Relaxed structures: Fm-3m Pt(111) on Fm-3m ScB12(111)

13 cells of Pt(111) on 4 of ScB12(111), with [4-1-3] along [10-1]; the film is strained by +4.3% and +4.3% in the plane and −4.8% along its normal. The learned potential PET-MAD placed the film on the substrate, for up to three pairs of terminations. DFT then relaxed up to 6 Å on each side of the interface, with the rest of the substrate held and the rest of the film rigid, and the same atoms of each slab alone.

The interface (144 B, 78 Pt and 12 Sc atoms), relaxed in r2SCAN+rVV10:
234
Lattice="10.4628 0 0 -5.2314 9.061 0 0 0 38.4" pbc="T T F"
B 0.521 1.291 7.138
B 5.753 1.291 7.138
B -1.233 4.315 7.133
B 3.999 4.315 7.133
B -2.094 5.821 7.138
B 3.137 5.821 7.138
B -3.848 8.846 7.133
B 1.383 8.846 7.133
B 4.051 1.319 7.438
B 9.282 1.319 7.438
B 1.435 5.85 7.438
B 6.666 5.85 7.438
B 1.44 2.688 7.509
B 6.671 2.688 7.509
B 3.203 2.821 7.461
B 8.435 2.821 7.461
B 0.44 4.413 7.494
B 5.672 4.413 7.494
B -1.176 7.219 7.509
B 4.055 7.219 7.509
B 0.588 7.351 7.461
B 5.819 7.351 7.461
B -2.176 8.943 7.494
B 3.056 8.943 7.494
B 0.043 1.988 8.755
B 5.274 1.988 8.755
B -0.858 3.602 8.761
B 4.373 3.602 8.761
B -2.573 6.518 8.755
B 2.659 6.518 8.755
B -3.474 8.132 8.761
B 1.757 8.132 8.761
B 0.87 3.516 8.893
B 6.101 3.516 8.893
B -1.746 8.047 8.893
B 3.485 8.047 8.893
Sc 2.602 1.498 9.613
Sc 7.833 1.498 9.613
Sc -0.014 6.028 9.613
Sc 5.218 6.028 9.613
B 0.003 1.028 10.173
B 5.235 1.028 10.173
B -1.717 4.044 10.175
B 1.749 4.024 10.221
B 3.514 4.044 10.175
B 6.981 4.024 10.221
B -2.612 5.559 10.173
B 2.619 5.559 10.173
B -4.333 8.575 10.175
B -0.867 8.554 10.221
B 0.898 8.575 10.175
B 4.365 8.554 10.221
B 1.772 0 11.636
B 3.459 0 11.636
B 7.003 0 11.636
B 8.691 0 11.636
B -0.886 1.535 11.636
B 0.886 1.535 11.636
B 4.345 1.535 11.636
B 6.117 1.535 11.636
B -1.73 2.996 11.636
B 1.73 2.996 11.636
B 3.502 2.996 11.636
B 6.961 2.996 11.636
B -0.844 4.531 11.636
B 0.844 4.531 11.636
B 4.388 4.531 11.636
B 6.075 4.531 11.636
B -3.502 6.065 11.636
B -1.73 6.065 11.636
B 1.73 6.065 11.636
B 3.502 6.065 11.636
B -4.345 7.526 11.636
B -0.886 7.526 11.636
B 0.886 7.526 11.636
B 4.345 7.526 11.636
B 0.886 0.511 13.083
B 4.345 0.511 13.083
B 6.117 0.511 13.083
B 9.577 0.511 13.083
B 2.616 3.508 13.083
B 7.847 3.508 13.083
B -1.73 5.042 13.083
B 1.73 5.042 13.083
B 3.502 5.042 13.083
B 6.961 5.042 13.083
B 0 8.038 13.083
B 5.231 8.038 13.083
Sc 0 3.02 13.772
Sc 5.231 3.02 13.772
Sc -2.616 7.551 13.772
Sc 2.616 7.551 13.772
B 1.748 1.026 14.43
B 7.831 2.524 14.45
B -0.896 5.518 14.441
B 0.87 5.548 14.437
B 5.151 7.053 14.436
B 3.522 1.022 14.485
B 6.995 0.971 14.465
B 8.778 1.017 14.473
B 2.607 2.565 14.488
B 4.376 5.458 14.456
B 6.144 5.575 14.459
B -0.055 7.081 14.45
B -0.902 4.467 15.834
B 1.797 6.072 15.821
B 3.488 6.089 15.83
B -4.298 7.538 15.793
B -3.455 9.001 15.764
B -0.725 1.497 15.864
B 4.463 1.547 15.903
B 8.733 2.977 15.935
B 1.712 3.113 15.906
B 6.983 3.065 15.891
B 6.119 4.51 15.891
B -3.424 6.035 15.907
B -1.721 6.053 15.936
B 0.884 7.562 15.886
B 4.396 7.603 15.935
B -0.889 7.65 15.907
B 1.766 9.016 15.912
B 8.785 0.019 15.993
B 3.529 0.089 16.043
B 0.958 1.477 16.004
B 6.151 1.52 15.951
B 4.335 4.515 15.981
B 0.869 4.587 15.96
B 3.466 3.026 16.052
B 2.269 0.544 17.287
B 8.912 1.791 17.326
B -0.238 5.059 17.306
B 0.898 6.41 17.273
B 4.37 6.516 17.322
B 6.119 6.6 17.308
B -0.833 6.698 17.347
B 7.794 0.425 17.423
B 3.588 1.727 17.373
B 7.181 2.14 17.362
B 1.854 2.247 17.391
B 5.295 5.019 17.359
Sc 2.643 4.634 17.839
Sc -2.637 4.693 17.832
Sc 0.158 8.958 17.86
Sc 5.177 8.918 17.973
B -0.741 2.425 18.696
B -0.266 4.108 18.74
B 1.76 6.787 18.654
B 3.477 6.86 18.722
B -3.474 7.002 18.718
B -1.683 7.263 18.713
B -2.808 8.613 18.689
B 2.519 8.421 18.849
B 0.99 2.835 18.865
B 6.931 2.502 19.025
B 5.273 4.532 18.991
B 4.008 1.789 19.052
Pt -1.953 3.515 20.2
Pt 1.135 4.793 20.176
Pt -1.331 9.025 20.18
Pt 5.3 2.861 20.279
Pt 3.805 5.251 20.322
Pt 6.556 5.554 20.328
Pt -0.05 1.508 20.435
Pt 2.544 2.462 20.409
Pt 1.075 7.67 20.425
Pt -3.959 8.3 20.438
Pt 7.325 1.068 20.461
Pt -1.244 6.157 20.454
Pt 3.902 8.046 20.481
Pt 2.855 0.699 22.616
Pt 5.621 1.369 22.616
Pt 0.977 2.898 22.637
Pt 3.791 3.57 22.618
Pt 6.624 4.081 22.613
Pt 1.825 5.692 22.565
Pt 4.671 6.328 22.632
Pt -3.043 6.877 22.634
Pt -0.386 7.636 22.641
Pt 0.082 0.015 22.692
Pt 8.612 2.082 22.666
Pt -1.031 4.754 22.689
Pt 2.446 8.433 22.743
Pt 1.323 1.176 24.812
Pt 4.105 1.868 24.792
Pt 6.943 2.502 24.806
Pt 2.158 3.987 24.799
Pt 4.992 4.635 24.796
Pt -2.676 5.302 24.822
Pt 0.157 6.016 24.796
Pt 2.985 6.725 24.817
Pt 5.796 7.427 24.826
Pt -1.912 8.137 24.817
Pt 0.852 8.809 24.825
Pt 8.967 0.446 24.851
Pt -0.664 3.198 24.852
Pt 4.549 0.216 26.946
Pt 7.366 0.913 26.946
Pt -0.28 1.61 26.946
Pt 2.537 2.307 26.946
Pt 5.354 3.004 26.946
Pt 8.171 3.701 26.946
Pt 0.525 4.398 26.946
Pt 3.342 5.095 26.946
Pt 6.159 5.792 26.946
Pt -1.487 6.489 26.946
Pt 1.33 7.186 26.946
Pt 4.147 7.883 26.946
Pt -3.499 8.58 26.946
Pt 2.939 0.682 29.084
Pt 5.756 1.379 29.084
Pt 8.572 2.076 29.084
Pt 0.927 2.773 29.084
Pt 3.744 3.47 29.084
Pt 6.56 4.167 29.084
Pt -1.085 4.864 29.084
Pt 1.731 5.561 29.084
Pt 4.548 6.258 29.084
Pt -3.098 6.955 29.084
Pt -0.281 7.652 29.084
Pt 2.536 8.349 29.084
Pt -5.11 9.046 29.084
Pt 8.973 0.452 31.253
Pt 1.327 1.149 31.253
Pt 4.144 1.846 31.253
Pt 6.961 2.543 31.253
Pt -0.684 3.24 31.253
Pt 2.132 3.937 31.253
Pt 4.949 4.634 31.253
Pt -2.697 5.331 31.253
Pt 0.12 6.028 31.253
Pt 2.937 6.725 31.253
Pt 5.754 7.422 31.253
Pt -1.892 8.119 31.253
Pt 0.925 8.816 31.253

The slab of Fm-3m ScB12(111) alone (144 B and 12 Sc atoms), relaxed in r2SCAN+rVV10:
156
Lattice="10.4628 0 0 -5.2314 9.061 0 0 0 25.6" pbc="T T F"
B 0.521 1.291 7.032
B 5.753 1.291 7.032
B -1.233 4.315 7.028
B 3.999 4.315 7.028
B -2.094 5.821 7.032
B 3.137 5.821 7.032
B -3.848 8.846 7.028
B 1.383 8.846 7.028
B 4.051 1.319 7.332
B 9.282 1.319 7.332
B 1.435 5.85 7.332
B 6.666 5.85 7.332
B 1.44 2.688 7.403
B 6.671 2.688 7.403
B 3.203 2.821 7.355
B 8.435 2.821 7.355
B 0.44 4.413 7.388
B 5.672 4.413 7.388
B -1.176 7.219 7.403
B 4.055 7.219 7.403
B 0.588 7.351 7.355
B 5.819 7.351 7.355
B -2.176 8.943 7.388
B 3.056 8.943 7.388
B 0.043 1.988 8.649
B 5.274 1.988 8.649
B -2.573 6.518 8.649
B 2.659 6.518 8.649
B -0.858 3.602 8.655
B 4.373 3.602 8.655
B -3.474 8.132 8.655
B 1.757 8.132 8.655
B 0.87 3.516 8.787
B 6.101 3.516 8.787
B -1.746 8.047 8.787
B 3.485 8.047 8.787
Sc 2.602 1.498 9.507
Sc 7.833 1.498 9.507
Sc -0.014 6.028 9.507
Sc 5.218 6.028 9.507
B 0.003 1.028 10.067
B 5.235 1.028 10.067
B -1.717 4.044 10.069
B 1.749 4.024 10.115
B 3.514 4.044 10.069
B 6.981 4.024 10.115
B -2.612 5.559 10.067
B 2.619 5.559 10.067
B -4.333 8.575 10.069
B -0.867 8.554 10.115
B 0.898 8.575 10.069
B 4.365 8.554 10.115
B 1.772 0 11.53
B 3.459 0 11.53
B 7.003 0 11.53
B 8.691 0 11.53
B -0.886 1.535 11.53
B 0.886 1.535 11.53
B 4.345 1.535 11.53
B 6.117 1.535 11.53
B -1.73 2.996 11.53
B 1.73 2.996 11.53
B 3.502 2.996 11.53
B 6.961 2.996 11.53
B -0.844 4.531 11.53
B 0.844 4.531 11.53
B 4.388 4.531 11.53
B 6.075 4.531 11.53
B -3.502 6.065 11.53
B -1.73 6.065 11.53
B 1.73 6.065 11.53
B 3.502 6.065 11.53
B -4.345 7.526 11.53
B -0.886 7.526 11.53
B 0.886 7.526 11.53
B 4.345 7.526 11.53
B 0.886 0.511 12.977
B 4.345 0.511 12.977
B 6.117 0.511 12.977
B 9.577 0.511 12.977
B 2.616 3.508 12.977
B 7.847 3.508 12.977
B -1.73 5.042 12.977
B 1.73 5.042 12.977
B 3.502 5.042 12.977
B 6.961 5.042 12.977
B 0 8.038 12.977
B 5.231 8.038 12.977
Sc 0 3.02 13.666
Sc 5.231 3.02 13.666
Sc -2.616 7.551 13.666
Sc 2.616 7.551 13.666
B 1.749 0.982 14.348
B 6.979 0.983 14.348
B 0.887 5.558 14.343
B 6.119 5.56 14.344
B -0.043 7.066 14.348
B 3.523 1.015 14.358
B 8.753 1.012 14.359
B 2.613 2.538 14.353
B 7.847 2.538 14.353
B -0.884 5.497 14.356
B 4.348 5.497 14.357
B 5.19 7.068 14.35
B 3.514 0.012 15.843
B -0.798 1.511 15.785
B 0.898 1.494 15.83
B 4.432 1.51 15.787
B 6.128 1.492 15.829
B 1.704 3.063 15.761
B 6.934 3.062 15.76
B -0.928 4.495 15.818
B 0.847 4.523 15.788
B 4.302 4.498 15.822
B 6.08 4.524 15.79
B -3.461 6.027 15.799
B -1.768 6.04 15.8
B 1.769 6.028 15.798
B 3.463 6.043 15.799
B 0.874 7.549 15.792
B -4.356 7.55 15.793
B -0.888 7.591 15.811
B 4.345 7.592 15.815
B -3.496 9.016 15.78
B 1.735 9.014 15.777
B 8.747 0.014 15.851
B 3.452 3.022 15.871
B 8.684 3.021 15.869
B 2.52 0.519 17.249
B 7.74 0.518 17.25
B 1.868 2.138 17.238
B 7.096 2.137 17.237
B 0.87 6.494 17.247
B 6.102 6.494 17.248
B 3.583 1.893 17.266
B 8.812 1.888 17.263
B -0.069 5.03 17.253
B 5.164 5.03 17.257
B -0.863 6.568 17.256
B 4.368 6.567 17.258
Sc 2.554 4.601 17.83
Sc 7.792 4.59 17.836
Sc -0.003 9.018 17.835
Sc 5.236 9.033 17.834
B -0.612 2.377 18.436
B 4.636 2.368 18.43
B -0.041 3.902 18.428
B 5.207 3.9 18.428
B -2.709 8.458 18.445
B 2.51 8.457 18.445
B 0.947 2.657 18.515
B 6.19 2.657 18.527
B -3.394 7.011 18.468
B 1.83 7.008 18.476
B -1.806 7.139 18.475
B 3.418 7.136 18.472

The strained slab of Fm-3m Pt(111) alone (78 Pt atoms), relaxed in r2SCAN+rVV10:
78
Lattice="10.4628 0 0 -5.2314 9.061 0 0 0 24" pbc="T T F"
Pt 4.612 0.32 6.649
Pt 7.429 1.016 6.649
Pt -0.217 1.714 6.649
Pt 2.6 2.41 6.649
Pt 5.417 3.107 6.649
Pt 8.234 3.804 6.649
Pt 0.588 4.502 6.649
Pt 3.405 5.199 6.649
Pt 6.222 5.896 6.649
Pt -1.424 6.593 6.649
Pt 1.393 7.29 6.649
Pt 4.21 7.987 6.649
Pt -3.436 8.684 6.649
Pt 0.177 0.094 8.822
Pt 2.994 0.791 8.822
Pt 5.811 1.488 8.822
Pt 8.627 2.185 8.822
Pt 0.982 2.882 8.822
Pt 3.799 3.579 8.822
Pt 6.615 4.276 8.822
Pt -1.03 4.973 8.822
Pt 1.786 5.67 8.822
Pt 4.603 6.367 8.822
Pt -3.042 7.064 8.822
Pt -0.226 7.761 8.822
Pt 2.591 8.458 8.822
Pt 9.025 0.554 10.944
Pt 1.379 1.251 10.944
Pt 4.196 1.948 10.944
Pt 7.013 2.645 10.944
Pt -0.633 3.342 10.944
Pt 2.184 4.039 10.944
Pt 5.001 4.736 10.944
Pt -2.645 5.433 10.944
Pt 0.172 6.13 10.944
Pt 2.989 6.827 10.944
Pt 5.806 7.524 10.944
Pt -1.84 8.221 10.944
Pt 0.977 8.918 10.944
Pt 4.597 0.323 13.073
Pt 7.414 1.02 13.073
Pt -0.232 1.717 13.073
Pt 2.585 2.414 13.073
Pt 5.402 3.111 13.073
Pt 8.219 3.808 13.073
Pt 0.573 4.505 13.073
Pt 3.39 5.202 13.073
Pt 6.207 5.899 13.073
Pt -1.439 6.596 13.073
Pt 1.378 7.293 13.073
Pt 4.195 7.99 13.073
Pt -3.451 8.687 13.073
Pt 0.17 0.092 15.21
Pt 2.986 0.789 15.21
Pt 5.803 1.486 15.21
Pt 8.62 2.183 15.21
Pt 0.974 2.88 15.21
Pt 3.791 3.577 15.21
Pt 6.608 4.274 15.21
Pt -1.038 4.971 15.21
Pt 1.779 5.668 15.21
Pt 4.596 6.365 15.21
Pt -3.05 7.062 15.21
Pt -0.233 7.759 15.21
Pt 2.584 8.456 15.21
Pt 9.021 0.559 17.38
Pt 1.375 1.256 17.38
Pt 4.192 1.953 17.38
Pt 7.009 2.65 17.38
Pt -0.637 3.347 17.38
Pt 2.18 4.044 17.38
Pt 4.997 4.741 17.38
Pt -2.649 5.438 17.38
Pt 0.168 6.135 17.38
Pt 2.985 6.832 17.38
Pt 5.802 7.529 17.38
Pt -1.844 8.226 17.38
Pt 0.973 8.923 17.38

The interface (144 B, 78 Pt and 12 Sc atoms), relaxed in r2SCAN+rVV10:
234
Lattice="10.4628 0 0 -5.2314 9.061 0 0 0 38.4" pbc="T T F"
B 2.627 0.598 7.282
B 7.858 0.598 7.282
B 1.822 1.978 7.288
B 3.417 1.983 7.279
B 7.053 1.978 7.288
B 8.648 1.983 7.279
B 0.011 5.128 7.282
B 5.243 5.128 7.282
B -0.794 6.508 7.288
B 0.801 6.514 7.279
B 4.437 6.508 7.288
B 6.032 6.514 7.279
Sc 5.225 -0.001 8.013
Sc 10.456 -0.001 8.013
Sc 2.609 4.53 8.013
Sc 7.841 4.53 8.013
B -0.865 2.529 8.512
B 0.863 2.526 8.511
B 4.366 2.529 8.512
B 6.094 2.526 8.511
B 0.004 4.023 8.505
B 5.236 4.023 8.505
B -3.481 7.059 8.512
B -1.753 7.056 8.511
B 1.75 7.059 8.512
B 3.478 7.056 8.511
B -2.611 8.554 8.505
B 2.62 8.554 8.505
B 1.728 0.02 9.957
B 3.502 0.02 9.96
B 6.959 0.02 9.957
B 8.734 0.02 9.96
B 0.881 1.483 9.959
B 4.346 1.485 9.959
B 6.112 1.483 9.959
B 9.577 1.485 9.959
B 1.77 3.015 9.969
B 3.46 3.016 9.968
B 7.001 3.015 9.969
B 8.691 3.016 9.968
B -0.888 4.551 9.957
B 0.887 4.551 9.96
B 4.344 4.551 9.957
B 6.118 4.551 9.96
B -1.735 6.014 9.959
B 1.73 6.015 9.959
B 3.497 6.014 9.959
B 6.962 6.015 9.959
B -0.846 7.545 9.969
B 0.844 7.547 9.968
B 4.386 7.545 9.969
B 6.075 7.547 9.968
B 0.001 2 11.402
B 5.232 2 11.402
B -0.883 3.532 11.403
B 0.882 3.534 11.405
B 4.348 3.532 11.403
B 6.114 3.534 11.405
B -2.615 6.531 11.402
B 2.617 6.531 11.402
B -3.499 8.062 11.403
B -1.733 8.064 11.405
B 1.733 8.062 11.403
B 3.498 8.064 11.405
Sc 2.616 1.51 12.082
Sc 7.847 1.51 12.082
Sc 0 6.041 12.082
Sc 5.231 6.041 12.082
B 0 1.023 12.771
B 5.231 1.023 12.771
B -1.73 4.019 12.771
B 1.73 4.019 12.771
B 3.502 4.019 12.771
B 6.961 4.019 12.771
B -2.616 5.554 12.771
B 2.616 5.554 12.771
B -4.345 8.55 12.771
B -0.886 8.55 12.771
B 0.886 8.55 12.771
B 4.345 8.55 12.771
B 1.772 0 14.217
B 3.459 0 14.217
B 7.003 0 14.217
B 8.691 0 14.217
B -0.886 1.535 14.217
B 0.886 1.535 14.217
B 4.345 1.535 14.217
B 6.117 1.535 14.217
B -1.73 2.996 14.217
B 1.73 2.996 14.217
B 3.502 2.996 14.217
B 6.961 2.996 14.217
B -0.844 4.531 14.217
B 0.844 4.531 14.217
B 4.388 4.531 14.217
B 6.075 4.531 14.217
B -3.502 6.065 14.217
B -1.73 6.065 14.217
B 1.73 6.065 14.217
B 3.502 6.065 14.217
B -4.345 7.526 14.217
B -0.886 7.526 14.217
B 0.886 7.526 14.217
B 4.345 7.526 14.217
B 0.909 0.375 15.669
B 9.53 0.44 15.683
B 4.352 0.634 15.687
B 6.094 0.583 15.684
B 2.498 3.505 15.68
B 7.929 3.497 15.686
B 3.571 4.925 15.681
B -1.612 4.979 15.695
B 1.808 5.148 15.677
B 7.074 5.132 15.669
B 5.126 7.967 15.693
B -0.106 8.083 15.664
Sc 5.152 3.037 16.196
Sc 0.052 3.072 16.189
Sc 2.618 7.493 16.185
Sc -2.603 7.556 16.167
B 1.896 0.786 17.04
B 6.221 5.79 17.044
B -0.237 7.02 17.028
B 8.512 0.731 17.075
B 3.609 1.287 17.123
B 6.851 1.322 17.07
B 2.364 2.499 17.086
B 8.193 2.468 17.073
B -0.672 5.279 17.132
B 4.513 5.314 17.09
B 0.998 5.759 17.087
B 4.912 7.006 17.129
B 0.826 1.581 18.141
B -0.901 1.686 18.07
B 6.844 2.906 18.068
B 6.066 4.456 18.136
B 1.919 9.003 18.072
B -1.7 6.177 18.186
B -4.249 7.44 18.17
B 0.961 7.558 18.152
B -1.895 9.016 18.174
B 3.514 2.879 18.363
B 0.74 4.571 18.357
B 3.601 6.138 18.351
B 1.662 3.143 18.543
B 4.296 4.389 18.54
B 1.906 6.044 18.544
B -0.847 7.672 18.521
B -3.399 5.945 18.558
B -3.613 9.037 18.561
B 8.897 0.117 18.679
B 4.46 1.217 18.685
B 6.117 1.304 18.664
B 8.538 3.106 18.671
B -1.166 4.584 18.696
B 4.561 7.78 18.686
Pt 2.632 4.517 20.035
Pt 7.169 0.117 20.224
Pt 9.392 1.617 20.23
Pt 1.531 1.656 20.199
Pt 6.986 2.781 20.227
Pt 5.634 5.009 20.197
Pt 0.691 6.891 20.198
Pt -1.966 6.013 20.28
Pt -4.251 7.734 20.269
Pt -1.612 8.85 20.271
Pt 4.287 2.415 20.418
Pt -0.02 4.126 20.418
Pt 3.598 7.027 20.414
Pt 5.084 0.718 22.427
Pt -1.911 4.274 22.429
Pt 4.68 8.566 22.43
Pt 2.154 0.139 22.484
Pt 7.842 1.506 22.539
Pt 0.144 2.331 22.542
Pt 5.741 3.466 22.539
Pt 6.652 6.307 22.485
Pt -0.942 7.12 22.484
Pt 1.961 7.77 22.539
Pt 2.841 2.906 22.559
Pt 1.108 5.148 22.554
Pt 3.908 5.529 22.554
Pt -0.642 5.457 24.646
Pt 5.061 6.872 24.649
Pt 0.618 0.602 24.662
Pt 3.436 1.231 24.652
Pt 6.218 1.904 24.683
Pt -1.444 2.701 24.684
Pt 1.376 3.402 24.71
Pt 4.212 4.015 24.714
Pt 7.011 4.736 24.657
Pt 2.264 6.157 24.713
Pt -2.61 7.538 24.653
Pt 0.229 8.214 24.661
Pt 3.082 8.947 24.681
Pt 6.644 0.339 26.809
Pt 9.461 1.036 26.809
Pt 1.815 1.733 26.809
Pt 4.632 2.43 26.809
Pt 7.449 3.127 26.809
Pt -0.197 3.824 26.809
Pt 2.62 4.521 26.809
Pt 5.437 5.218 26.809
Pt -2.209 5.915 26.809
Pt 0.608 6.612 26.809
Pt 3.425 7.309 26.809
Pt -4.221 8.006 26.809
Pt -1.404 8.703 26.809
Pt 2.217 0.108 28.946
Pt 5.034 0.805 28.946
Pt 7.851 1.502 28.946
Pt 0.205 2.199 28.946
Pt 3.022 2.896 28.946
Pt 5.839 3.593 28.946
Pt -1.807 4.29 28.946
Pt 1.01 4.987 28.946
Pt 3.826 5.684 28.946
Pt 6.644 6.381 28.946
Pt -1.002 7.078 28.946
Pt 1.815 7.775 28.946
Pt 4.631 8.472 28.946
Pt 0.606 0.575 31.116
Pt 3.423 1.272 31.116
Pt 6.24 1.969 31.116
Pt -1.406 2.666 31.116
Pt 1.411 3.363 31.116
Pt 4.227 4.06 31.116
Pt 7.044 4.757 31.116
Pt -0.602 5.454 31.116
Pt 2.215 6.151 31.116
Pt 5.032 6.848 31.116
Pt -2.614 7.545 31.116
Pt 0.203 8.242 31.116
Pt 3.02 8.939 31.116
